Relaxed structures from a DFT study of Sn on Ga's site next to interstitial H in GaAs (F-43m)

They can include metastable forms, forms that only their symmetry keeps from distorting, and reference structures, such as a clean host or a free molecule. Many lattices were held, and may come from another functional. Learned potentials proposed many of the starting structures, and made any amorphous part.

A supercell with the defect (32 As, 31 Ga, 1 H and 1 Sn atoms), relaxed in r2SCAN:
65
Lattice="0 0 -11.3358 11.3362 0 0 0 -11.3362 0" pbc="T T T"
Ga 11.326 -11.332 -11.324
Ga 2.828 -8.52 -11.318
Ga 5.686 -5.663 -11.318
Ga 11.258 -5.638 -11.297
Ga 2.806 -2.754 -11.297
Ga 8.498 -2.823 -11.324
As 1.416 -9.946 -9.892
As 7.075 -9.909 -9.929
As 4.236 -7.07 -9.919
As 9.893 -7.093 -9.899
As 1.407 -4.24 -9.926
As 7.112 -4.25 -9.892
As 4.26 -1.391 -9.899
As 9.919 -1.417 -9.907
Ga 8.493 -11.327 -8.511
Ga 5.656 -8.49 -8.518
Ga 11.325 -8.514 -8.507
Ga 2.823 -5.657 -8.506
Ga 8.525 -5.663 -8.479
Ga 5.681 -2.823 -8.507
Ga 11.334 -2.832 -8.487
Ga 2.83 -0.023 -8.479
As 4.259 -9.94 -7.111
As 9.919 -9.931 -7.085
As 1.398 -7.077 -7.103
As 7.105 -7.093 -7.111
As 9.943 -4.259 -7.06
As 4.243 -4.232 -7.103
As 1.425 -1.442 -7.06
As 7.097 -1.417 -7.085
Ga 5.68 -11.332 -5.678
Ga 2.805 -8.542 -5.747
Ga 8.497 -8.514 -5.679
Ga 5.707 -5.639 -5.747
Ga 8.517 -2.833 -5.669
Ga 11.334 -0.015 -5.67
Ga 0.033 -5.658 -5.635
Ga 2.823 -2.868 -5.635
As 4.372 -7.206 -4.446
As 1.406 -9.913 -4.262
As 7.111 -9.946 -4.252
As 9.901 -7.077 -4.27
As 7.078 -4.241 -4.26
As 4.241 -1.4 -4.27
As 1.49 -4.326 -4.179
As 9.944 -1.442 -4.243
Ga 11.257 -8.542 -2.863
Ga 5.707 -2.755 -2.863
Ga 2.823 -11.332 -2.844
Ga 5.685 -8.519 -2.84
Ga 8.499 -5.658 -2.844
Ga 0.034 -2.869 -2.845
Ga 8.524 -0.023 -2.838
Sn 3.108 -5.943 -2.56
H 4.155 -6.991 -1.511
As 4.236 -9.919 -1.432
As 9.893 -9.94 -1.409
As 7.085 -7.071 -1.431
As 9.901 -4.232 -1.426
As 1.398 -1.4 -1.427
As 7.104 -1.391 -1.408
As 1.222 -7.206 -1.296
As 4.372 -4.057 -1.296
Ga 5.656 -11.319 -0.012
Ga 8.486 -8.49 -0.012

A supercell with the defect (32 As, 31 Ga, 1 H and 1 Sn atoms), relaxed in HSE06:
65
Lattice="0 0 -11.3358 11.3362 0 0 0 -11.3362 0" pbc="T T T"
Ga 11.327 -11.332 -11.325
Ga 2.831 -8.516 -11.322
Ga 5.682 -5.665 -11.322
Ga 11.259 -5.636 -11.298
Ga 2.802 -2.756 -11.298
Ga 8.497 -2.825 -11.324
As 1.417 -9.943 -9.895
As 7.076 -9.909 -9.929
As 4.237 -7.071 -9.919
As 9.895 -7.093 -9.901
As 7.109 -4.252 -9.895
As 1.407 -4.241 -9.925
As 4.259 -1.392 -9.901
As 9.919 -1.417 -9.909
Ga 8.494 -11.328 -8.509
Ga 5.657 -8.491 -8.517
Ga 11.327 -8.514 -8.507
Ga 2.826 -5.66 -8.505
Ga 8.524 -5.664 -8.48
Ga 5.679 -2.825 -8.507
Ga 11.335 -2.833 -8.488
Ga 2.83 -0.022 -8.48
As 4.259 -9.938 -7.109
As 9.919 -9.93 -7.085
As 1.397 -7.075 -7.103
As 7.104 -7.093 -7.109
As 9.943 -4.258 -7.061
As 4.24 -4.231 -7.102
As 1.424 -1.442 -7.061
As 7.095 -1.417 -7.085
Ga 5.679 -11.332 -5.677
Ga 2.802 -8.541 -5.746
Ga 8.497 -8.514 -5.676
Ga 5.706 -5.636 -5.745
Ga 8.516 -2.833 -5.669
Ga 11.334 -0.014 -5.669
Ga 0.035 -5.656 -5.633
Ga 2.82 -2.871 -5.632
As 4.365 -7.2 -4.442
As 1.407 -9.914 -4.261
As 7.108 -9.943 -4.251
As 9.902 -7.075 -4.271
As 7.079 -4.241 -4.261
As 4.24 -1.4 -4.271
As 1.495 -4.332 -4.172
As 9.943 -1.442 -4.244
Ga 11.259 -8.541 -2.866
Ga 5.706 -2.756 -2.866
Ga 2.826 -11.333 -2.842
Ga 5.681 -8.515 -2.838
Ga 8.499 -5.66 -2.842
Ga 0.035 -2.871 -2.847
Ga 8.524 -0.021 -2.839
Sn 3.112 -5.945 -2.556
H 4.162 -6.998 -1.501
As 4.237 -9.919 -1.431
As 9.895 -9.938 -1.409
As 7.085 -7.071 -1.432
As 9.901 -4.231 -1.428
As 1.396 -1.4 -1.428
As 7.103 -1.392 -1.409
As 1.227 -7.2 -1.302
As 4.366 -4.061 -1.302
Ga 5.657 -11.321 -0.011
Ga 8.487 -8.491 -0.012

A supercell with the defect (32 As, 31 Ga, 1 H and 1 Sn atoms), relaxed in PBEsol:
65
Lattice="0 0 -11.3358 11.3362 0 0 0 -11.3362 0" pbc="T T T"
Ga 11.327 -11.331 -11.323
Ga 2.832 -8.516 -11.322
Ga 5.683 -5.667 -11.321
Ga 11.255 -5.635 -11.297
Ga 2.802 -2.753 -11.296
Ga 8.496 -2.824 -11.324
As 1.417 -9.943 -9.895
As 7.076 -9.91 -9.928
As 4.236 -7.071 -9.92
As 9.891 -7.092 -9.902
As 7.109 -4.251 -9.895
As 1.406 -4.241 -9.926
As 4.258 -1.39 -9.901
As 9.919 -1.418 -9.908
Ga 8.495 -11.329 -8.509
Ga 5.656 -8.492 -8.518
Ga 11.325 -8.514 -8.509
Ga 2.824 -5.659 -8.505
Ga 8.525 -5.663 -8.479
Ga 5.68 -2.824 -8.508
Ga 11.335 -2.833 -8.487
Ga 2.829 -0.023 -8.479
As 4.258 -9.939 -7.111
As 9.919 -9.93 -7.085
As 1.394 -7.074 -7.105
As 7.102 -7.092 -7.113
As 9.944 -4.259 -7.059
As 4.238 -4.229 -7.104
As 1.424 -1.442 -7.06
As 7.095 -1.417 -7.084
Ga 5.68 -11.331 -5.676
Ga 2.801 -8.542 -5.75
Ga 8.495 -8.514 -5.679
Ga 5.707 -5.635 -5.75
Ga 8.516 -2.833 -5.669
Ga 11.334 -0.013 -5.67
Ga 0.036 -5.655 -5.631
Ga 2.82 -2.87 -5.631
As 4.374 -7.209 -4.45
As 1.406 -9.912 -4.262
As 7.109 -9.943 -4.251
As 9.899 -7.074 -4.274
As 7.077 -4.24 -4.262
As 4.238 -1.398 -4.272
As 1.499 -4.333 -4.169
As 9.945 -1.442 -4.244
Ga 11.254 -8.542 -2.867
Ga 5.707 -2.753 -2.866
Ga 2.824 -11.332 -2.843
Ga 5.682 -8.516 -2.836
Ga 8.498 -5.659 -2.844
Ga 0.037 -2.87 -2.848
Ga 8.526 -0.023 -2.839
Sn 3.113 -5.947 -2.555
H 4.177 -7.012 -1.492
As 4.236 -9.918 -1.432
As 9.894 -9.939 -1.409
As 7.084 -7.071 -1.432
As 9.9 -4.229 -1.43
As 1.396 -1.399 -1.429
As 7.104 -1.39 -1.41
As 1.218 -7.209 -1.294
As 4.375 -4.053 -1.293
Ga 5.657 -11.32 -0.011
Ga 8.486 -8.492 -0.012

A supercell with the defect (32 As, 31 Ga, 1 H and 1 Sn atoms), relaxed in RPBE:
65
Lattice="0 0 -11.3358 11.3362 0 0 0 -11.3362 0" pbc="T T T"
Ga 11.327 -11.328 -11.322
Ga 2.828 -8.515 -11.323
Ga 5.683 -5.663 -11.321
Ga 11.251 -5.629 -11.298
Ga 8.494 -2.824 -11.322
Ga 2.796 -2.75 -11.298
As 1.421 -9.946 -9.892
As 7.075 -9.909 -9.929
As 4.235 -7.07 -9.92
As 9.892 -7.093 -9.902
As 7.113 -4.256 -9.891
As 1.407 -4.241 -9.928
As 4.26 -1.391 -9.902
As 9.92 -1.417 -9.908
Ga 8.494 -11.328 -8.511
Ga 5.654 -8.49 -8.52
Ga 11.325 -8.515 -8.511
Ga 2.824 -5.658 -8.506
Ga 8.529 -5.665 -8.473
Ga -0.001 -2.833 -8.488
Ga 5.682 -2.823 -8.51
Ga 2.831 -0.027 -8.475
As 4.26 -9.938 -7.11
As 9.919 -9.931 -7.086
As 1.391 -7.071 -7.107
As 7.101 -7.094 -7.111
As 9.948 -4.259 -7.056
As 4.237 -4.224 -7.107
As 1.425 -1.446 -7.056
As 7.097 -1.418 -7.085
Ga 2.795 -8.54 -5.753
Ga 5.706 -5.628 -5.753
Ga 5.683 -11.329 -5.678
Ga 8.494 -8.516 -5.679
Ga 8.516 -2.833 -5.669
Ga 11.334 -0.014 -5.67
Ga 0.043 -5.651 -5.625
Ga 2.817 -2.876 -5.625
As 4.37 -7.204 -4.455
As 1.406 -9.911 -4.262
As 9.897 -7.071 -4.277
As 7.077 -4.241 -4.261
As 4.237 -1.396 -4.276
As 7.113 -9.946 -4.247
As 1.514 -4.348 -4.154
As 9.948 -1.446 -4.243
Ga 11.25 -8.541 -2.874
Ga 0.043 -2.876 -2.851
Ga 5.706 -2.75 -2.872
Ga 2.824 -11.332 -2.844
Ga 5.682 -8.515 -2.841
Ga 8.498 -5.658 -2.844
Ga 8.528 -0.028 -2.837
Sn 3.12 -5.955 -2.547
H 4.179 -7.017 -1.486
As 4.235 -9.917 -1.434
As 9.893 -9.938 -1.408
As 7.084 -7.07 -1.433
As 9.898 -4.225 -1.431
As 1.392 -1.396 -1.431
As 7.102 -1.392 -1.407
As 1.212 -7.205 -1.298
As 4.372 -4.049 -1.297
Ga 5.655 -11.317 -0.013
Ga 8.484 -8.49 -0.013
